Relaxed structures from a DFT study of CHNCH adsorbed on Ir(111)

They can include metastable forms and reference structures, such as a clean host or a free molecule. Learned potentials proposed many of the starting structures, and made any amorphous part.

A slab (C2H2Ir96N), relaxed in rev-vdW-DF2 with the first 64 atoms held:
101
Lattice="10.9144 0 0 -5.4572 9.4522 0 0 0 27.5" pbc="T T F"
Ir 1.364 0.788 6
Ir 4.093 0.788 6
Ir 6.822 0.788 6
Ir 9.55 0.788 6
Ir 0 3.151 6
Ir 2.729 3.151 6
Ir 5.457 3.151 6
Ir 8.186 3.151 6
Ir -1.364 5.514 6
Ir 1.364 5.514 6
Ir 4.093 5.514 6
Ir 6.822 5.514 6
Ir -2.729 7.877 6
Ir 0 7.877 6
Ir 2.729 7.877 6
Ir 5.457 7.877 6
Ir 0 0 8.228
Ir 2.729 0 8.228
Ir 5.457 0 8.228
Ir 8.186 0 8.228
Ir -1.364 2.363 8.228
Ir 1.364 2.363 8.228
Ir 4.093 2.363 8.228
Ir 6.822 2.363 8.228
Ir -2.729 4.726 8.228
Ir 0 4.726 8.228
Ir 2.729 4.726 8.228
Ir 5.457 4.726 8.228
Ir -4.093 7.089 8.228
Ir -1.364 7.089 8.228
Ir 1.364 7.089 8.228
Ir 4.093 7.089 8.228
Ir 0 1.575 10.456
Ir 2.729 1.575 10.456
Ir 5.457 1.575 10.456
Ir 8.186 1.575 10.456
Ir -1.364 3.938 10.456
Ir 1.364 3.938 10.456
Ir 4.093 3.938 10.456
Ir 6.822 3.938 10.456
Ir -2.729 6.301 10.456
Ir 0 6.301 10.456
Ir 2.729 6.301 10.456
Ir 5.457 6.301 10.456
Ir -4.093 8.665 10.456
Ir -1.364 8.665 10.456
Ir 1.364 8.665 10.456
Ir 4.093 8.665 10.456
Ir 1.364 0.788 12.684
Ir 4.093 0.788 12.684
Ir 6.822 0.788 12.684
Ir 9.55 0.788 12.684
Ir 0 3.151 12.684
Ir 2.729 3.151 12.684
Ir 5.457 3.151 12.684
Ir 8.186 3.151 12.684
Ir -1.364 5.514 12.684
Ir 1.364 5.514 12.684
Ir 4.093 5.514 12.684
Ir 6.822 5.514 12.684
Ir -2.729 7.877 12.684
Ir 0 7.877 12.684
Ir 2.729 7.877 12.684
Ir 5.457 7.877 12.684
Ir 0.013 0.004 14.896
Ir 2.734 0.008 14.91
Ir 5.455 0.001 14.897
Ir -1.349 2.363 14.9
Ir 1.382 2.367 14.935
Ir 4.077 2.354 14.907
Ir 6.817 2.359 14.902
Ir -2.722 4.722 14.901
Ir 0.008 4.72 14.905
Ir 2.712 4.705 14.915
Ir 5.447 4.714 14.9
Ir -4.087 7.092 14.896
Ir -1.363 7.086 14.906
Ir 1.367 7.079 14.898
Ir 4.094 7.08 14.898
Ir 2.732 9.449 14.895
Ir -0.026 1.553 17.074
Ir 5.48 1.566 17.082
Ir 8.195 1.562 17.077
Ir -1.372 3.929 17.079
Ir 4.128 3.941 17.071
Ir 6.831 3.931 17.079
Ir -2.725 6.293 17.08
Ir 0.008 6.305 17.076
Ir 2.742 6.31 17.075
Ir 5.471 6.289 17.08
Ir -4.092 8.639 17.072
Ir -1.343 8.643 17.079
Ir 1.377 8.659 17.079
Ir 4.1 8.653 17.081
Ir 2.757 1.546 17.249
Ir 1.362 3.954 17.255
C 2.409 1.643 19.18
C 1.595 3.803 19.196
H 2.552 0.743 19.794
N 1.999 2.718 19.836
H 1.395 4.679 19.829

A slab (C2H2Ir96N), relaxed in rev-vdW-DF2 with the first 64 atoms held:
101
Lattice="10.9144 0 0 -5.4572 9.4522 0 0 0 27.5" pbc="T T F"
Ir 1.364 0.788 6
Ir 4.093 0.788 6
Ir 6.822 0.788 6
Ir 9.55 0.788 6
Ir 0 3.151 6
Ir 2.729 3.151 6
Ir 5.457 3.151 6
Ir 8.186 3.151 6
Ir -1.364 5.514 6
Ir 1.364 5.514 6
Ir 4.093 5.514 6
Ir 6.822 5.514 6
Ir -2.729 7.877 6
Ir 0 7.877 6
Ir 2.729 7.877 6
Ir 5.457 7.877 6
Ir 0 0 8.228
Ir 2.729 0 8.228
Ir 5.457 0 8.228
Ir 8.186 0 8.228
Ir -1.364 2.363 8.228
Ir 1.364 2.363 8.228
Ir 4.093 2.363 8.228
Ir 6.822 2.363 8.228
Ir -2.729 4.726 8.228
Ir 0 4.726 8.228
Ir 2.729 4.726 8.228
Ir 5.457 4.726 8.228
Ir -4.093 7.089 8.228
Ir -1.364 7.089 8.228
Ir 1.364 7.089 8.228
Ir 4.093 7.089 8.228
Ir 0 1.575 10.456
Ir 2.729 1.575 10.456
Ir 5.457 1.575 10.456
Ir 8.186 1.575 10.456
Ir -1.364 3.938 10.456
Ir 1.364 3.938 10.456
Ir 4.093 3.938 10.456
Ir 6.822 3.938 10.456
Ir -2.729 6.301 10.456
Ir 0 6.301 10.456
Ir 2.729 6.301 10.456
Ir 5.457 6.301 10.456
Ir -4.093 8.665 10.456
Ir -1.364 8.665 10.456
Ir 1.364 8.665 10.456
Ir 4.093 8.665 10.456
Ir 1.364 0.788 12.684
Ir 4.093 0.788 12.684
Ir 6.822 0.788 12.684
Ir 9.55 0.788 12.684
Ir 0 3.151 12.684
Ir 2.729 3.151 12.684
Ir 5.457 3.151 12.684
Ir 8.186 3.151 12.684
Ir -1.364 5.514 12.684
Ir 1.364 5.514 12.684
Ir 4.093 5.514 12.684
Ir 6.822 5.514 12.684
Ir -2.729 7.877 12.684
Ir 0 7.877 12.684
Ir 2.729 7.877 12.684
Ir 5.457 7.877 12.684
Ir 1.378 2.357 14.892
Ir 4.109 2.372 14.913
Ir 6.833 2.393 14.941
Ir 9.552 2.358 14.893
Ir -2.726 4.729 14.895
Ir 0 4.719 14.905
Ir 2.742 4.72 14.902
Ir 5.463 4.726 14.893
Ir -4.083 7.071 14.907
Ir -1.369 7.069 14.906
Ir 1.37 7.077 14.893
Ir 4.107 7.073 14.911
Ir -5.449 9.443 14.895
Ir -2.722 9.444 14.898
Ir -0.002 9.448 14.895
Ir 2.728 9.446 14.896
Ir 5.47 1.5 17.074
Ir 8.222 1.532 17.084
Ir 0.017 1.556 17.08
Ir 2.737 1.552 17.081
Ir -1.303 3.889 17.077
Ir 1.387 3.915 17.081
Ir 0.014 6.285 17.077
Ir 2.71 6.297 17.074
Ir 5.417 6.375 17.126
Ir -1.362 8.628 17.08
Ir 1.368 8.641 17.074
Ir -4.074 8.685 17.083
Ir 4.096 8.661 17.074
Ir 4.062 3.914 17.21
Ir -2.69 6.308 17.213
Ir 6.858 3.819 17.281
N 6.045 5.302 18.702
C 5.331 4.06 18.763
C 7.466 5.294 18.768
H 5.386 3.487 19.697
H 7.937 4.927 19.689

A slab (C2H2Ir96N), relaxed in rev-vdW-DF2 with the first 64 atoms held:
101
Lattice="10.9144 0 0 -5.4572 9.4522 0 0 0 27.5" pbc="T T F"
Ir 1.364 0.788 6
Ir 4.093 0.788 6
Ir 6.822 0.788 6
Ir 9.55 0.788 6
Ir 0 3.151 6
Ir 2.729 3.151 6
Ir 5.457 3.151 6
Ir 8.186 3.151 6
Ir -1.364 5.514 6
Ir 1.364 5.514 6
Ir 4.093 5.514 6
Ir 6.822 5.514 6
Ir -2.729 7.877 6
Ir 0 7.877 6
Ir 2.729 7.877 6
Ir 5.457 7.877 6
Ir 0 0 8.228
Ir 2.729 0 8.228
Ir 5.457 0 8.228
Ir 8.186 0 8.228
Ir -1.364 2.363 8.228
Ir 1.364 2.363 8.228
Ir 4.093 2.363 8.228
Ir 6.822 2.363 8.228
Ir -2.729 4.726 8.228
Ir 0 4.726 8.228
Ir 2.729 4.726 8.228
Ir 5.457 4.726 8.228
Ir -4.093 7.089 8.228
Ir -1.364 7.089 8.228
Ir 1.364 7.089 8.228
Ir 4.093 7.089 8.228
Ir 0 1.575 10.456
Ir 2.729 1.575 10.456
Ir 5.457 1.575 10.456
Ir 8.186 1.575 10.456
Ir -1.364 3.938 10.456
Ir 1.364 3.938 10.456
Ir 4.093 3.938 10.456
Ir 6.822 3.938 10.456
Ir -2.729 6.301 10.456
Ir 0 6.301 10.456
Ir 2.729 6.301 10.456
Ir 5.457 6.301 10.456
Ir -4.093 8.665 10.456
Ir -1.364 8.665 10.456
Ir 1.364 8.665 10.456
Ir 4.093 8.665 10.456
Ir 1.364 0.788 12.684
Ir 4.093 0.788 12.684
Ir 6.822 0.788 12.684
Ir 9.55 0.788 12.684
Ir 0 3.151 12.684
Ir 2.729 3.151 12.684
Ir 5.457 3.151 12.684
Ir 8.186 3.151 12.684
Ir -1.364 5.514 12.684
Ir 1.364 5.514 12.684
Ir 4.093 5.514 12.684
Ir 6.822 5.514 12.684
Ir -2.729 7.877 12.684
Ir 0 7.877 12.684
Ir 2.729 7.877 12.684
Ir 5.457 7.877 12.684
Ir -1.353 2.371 14.904
Ir 1.366 2.372 14.9
Ir 4.092 2.362 14.897
Ir 6.832 2.362 14.897
Ir -2.712 4.727 14.9
Ir 0.004 4.731 14.934
Ir 2.718 4.721 14.898
Ir 5.459 4.717 14.909
Ir -4.084 7.077 14.901
Ir -1.358 7.081 14.9
Ir 1.363 7.078 14.903
Ir 4.089 7.074 14.899
Ir -5.454 9.449 14.891
Ir -2.727 9.447 14.904
Ir 0.005 9.444 14.893
Ir 2.733 9.445 14.901
Ir 0.015 1.502 17.05
Ir 2.749 1.558 17.084
Ir 5.471 1.571 17.077
Ir 8.19 1.561 17.083
Ir 4.091 3.923 17.082
Ir 6.85 3.92 17.079
Ir -2.725 6.284 17.08
Ir 2.75 6.283 17.078
Ir 5.467 6.285 17.081
Ir -4.081 8.636 17.079
Ir 4.104 8.636 17.079
Ir -1.361 8.678 17.07
Ir 1.387 8.675 17.074
Ir -1.338 3.9 17.196
Ir 1.368 3.9 17.195
Ir 0.006 6.359 17.196
C 0.025 3.849 18.835
C 0.017 6.137 19.183
H 0.025 2.902 19.395
N 0.017 4.947 19.677
H 0.016 6.995 19.867

A slab (C2H2Ir96N), relaxed in rev-vdW-DF2 with the first 64 atoms held:
101
Lattice="10.9144 0 0 -5.4572 9.4522 0 0 0 27.5" pbc="T T F"
Ir 1.364 0.788 6
Ir 4.093 0.788 6
Ir 6.822 0.788 6
Ir 9.55 0.788 6
Ir 0 3.151 6
Ir 2.729 3.151 6
Ir 5.457 3.151 6
Ir 8.186 3.151 6
Ir -1.364 5.514 6
Ir 1.364 5.514 6
Ir 4.093 5.514 6
Ir 6.822 5.514 6
Ir -2.729 7.877 6
Ir 0 7.877 6
Ir 2.729 7.877 6
Ir 5.457 7.877 6
Ir 0 0 8.228
Ir 2.729 0 8.228
Ir 5.457 0 8.228
Ir 8.186 0 8.228
Ir -1.364 2.363 8.228
Ir 1.364 2.363 8.228
Ir 4.093 2.363 8.228
Ir 6.822 2.363 8.228
Ir -2.729 4.726 8.228
Ir 0 4.726 8.228
Ir 2.729 4.726 8.228
Ir 5.457 4.726 8.228
Ir -4.093 7.089 8.228
Ir -1.364 7.089 8.228
Ir 1.364 7.089 8.228
Ir 4.093 7.089 8.228
Ir 0 1.575 10.456
Ir 2.729 1.575 10.456
Ir 5.457 1.575 10.456
Ir 8.186 1.575 10.456
Ir -1.364 3.938 10.456
Ir 1.364 3.938 10.456
Ir 4.093 3.938 10.456
Ir 6.822 3.938 10.456
Ir -2.729 6.301 10.456
Ir 0 6.301 10.456
Ir 2.729 6.301 10.456
Ir 5.457 6.301 10.456
Ir -4.093 8.665 10.456
Ir -1.364 8.665 10.456
Ir 1.364 8.665 10.456
Ir 4.093 8.665 10.456
Ir 1.364 0.788 12.684
Ir 4.093 0.788 12.684
Ir 6.822 0.788 12.684
Ir 9.55 0.788 12.684
Ir 0 3.151 12.684
Ir 2.729 3.151 12.684
Ir 5.457 3.151 12.684
Ir 8.186 3.151 12.684
Ir -1.364 5.514 12.684
Ir 1.364 5.514 12.684
Ir 4.093 5.514 12.684
Ir 6.822 5.514 12.684
Ir -2.729 7.877 12.684
Ir 0 7.877 12.684
Ir 2.729 7.877 12.684
Ir 5.457 7.877 12.684
Ir 0.005 0.019 14.896
Ir 2.733 0.008 14.902
Ir 5.461 0.001 14.896
Ir 8.189 0.008 14.898
Ir -1.357 2.37 14.897
Ir 1.369 2.372 14.894
Ir 4.095 2.37 14.894
Ir 6.829 2.373 14.895
Ir -2.711 4.726 14.903
Ir 0.004 4.71 14.914
Ir 2.721 4.722 14.903
Ir 5.46 4.734 14.902
Ir -4.076 7.092 14.901
Ir -1.341 7.079 14.925
Ir 1.345 7.078 14.932
Ir 4.083 7.091 14.899
Ir 0.012 1.591 17.075
Ir 2.736 1.59 17.079
Ir 5.472 1.58 17.079
Ir 8.199 1.589 17.078
Ir 4.132 3.934 17.082
Ir 6.803 3.935 17.079
Ir -2.769 6.337 17.091
Ir 2.795 6.337 17.081
Ir 5.467 6.317 17.073
Ir -4.089 8.685 17.078
Ir -1.36 8.706 17.081
Ir 1.383 8.703 17.08
Ir 4.112 8.685 17.077
Ir -1.392 3.923 17.164
Ir 1.411 3.924 17.173
Ir 0.015 6.37 17.203
C -1.205 5.066 18.791
C 1.161 5.097 18.779
N -0.026 5.533 19.313
H -2.071 5.336 19.419
H 2.024 5.409 19.392

A slab (C2H2Ir96N), relaxed in rev-vdW-DF2 with the first 64 atoms held:
101
Lattice="10.9144 0 0 -5.4572 9.4522 0 0 0 27.5" pbc="T T F"
Ir 1.364 0.788 6
Ir 4.093 0.788 6
Ir 6.822 0.788 6
Ir 9.55 0.788 6
Ir 0 3.151 6
Ir 2.729 3.151 6
Ir 5.457 3.151 6
Ir 8.186 3.151 6
Ir -1.364 5.514 6
Ir 1.364 5.514 6
Ir 4.093 5.514 6
Ir 6.822 5.514 6
Ir -2.729 7.877 6
Ir 0 7.877 6
Ir 2.729 7.877 6
Ir 5.457 7.877 6
Ir 0 0 8.228
Ir 2.729 0 8.228
Ir 5.457 0 8.228
Ir 8.186 0 8.228
Ir -1.364 2.363 8.228
Ir 1.364 2.363 8.228
Ir 4.093 2.363 8.228
Ir 6.822 2.363 8.228
Ir -2.729 4.726 8.228
Ir 0 4.726 8.228
Ir 2.729 4.726 8.228
Ir 5.457 4.726 8.228
Ir -4.093 7.089 8.228
Ir -1.364 7.089 8.228
Ir 1.364 7.089 8.228
Ir 4.093 7.089 8.228
Ir 0 1.575 10.456
Ir 2.729 1.575 10.456
Ir 5.457 1.575 10.456
Ir 8.186 1.575 10.456
Ir -1.364 3.938 10.456
Ir 1.364 3.938 10.456
Ir 4.093 3.938 10.456
Ir 6.822 3.938 10.456
Ir -2.729 6.301 10.456
Ir 0 6.301 10.456
Ir 2.729 6.301 10.456
Ir 5.457 6.301 10.456
Ir -4.093 8.665 10.456
Ir -1.364 8.665 10.456
Ir 1.364 8.665 10.456
Ir 4.093 8.665 10.456
Ir 1.364 0.788 12.684
Ir 4.093 0.788 12.684
Ir 6.822 0.788 12.684
Ir 9.55 0.788 12.684
Ir 0 3.151 12.684
Ir 2.729 3.151 12.684
Ir 5.457 3.151 12.684
Ir 8.186 3.151 12.684
Ir -1.364 5.514 12.684
Ir 1.364 5.514 12.684
Ir 4.093 5.514 12.684
Ir 6.822 5.514 12.684
Ir -2.729 7.877 12.684
Ir 0 7.877 12.684
Ir 2.729 7.877 12.684
Ir 5.457 7.877 12.684
Ir 1.363 2.358 14.896
Ir 4.1 2.355 14.894
Ir 6.828 2.356 14.898
Ir 9.547 2.36 14.895
Ir -2.713 4.735 14.912
Ir 2.73 4.721 14.893
Ir 5.47 4.721 14.891
Ir 0.011 4.756 14.94
Ir -4.08 7.084 14.902
Ir -1.359 7.089 14.893
Ir 1.366 7.092 14.895
Ir 4.093 7.083 14.905
Ir -2.715 9.436 14.911
Ir 0.009 9.435 14.906
Ir 2.723 9.433 14.907
Ir 5.463 9.44 14.893
Ir 8.187 1.539 17.08
Ir 0.003 1.553 17.075
Ir 2.731 1.573 17.074
Ir 5.474 1.597 17.083
Ir -1.353 3.864 17.074
Ir 1.4 3.897 17.084
Ir 4.109 3.92 17.079
Ir 6.829 3.916 17.081
Ir 2.79 6.253 17.077
Ir 5.479 6.279 17.081
Ir 4.106 8.649 17.077
Ir -4.113 8.661 17.074
Ir -1.405 8.739 17.126
Ir -2.76 6.278 17.209
Ir 1.401 8.672 17.212
Ir 0.036 6.183 17.281
N -0.778 7.667 18.703
C -1.492 6.425 18.763
C 0.642 7.66 18.769
H -1.439 5.854 19.698
H 1.115 7.294 19.689
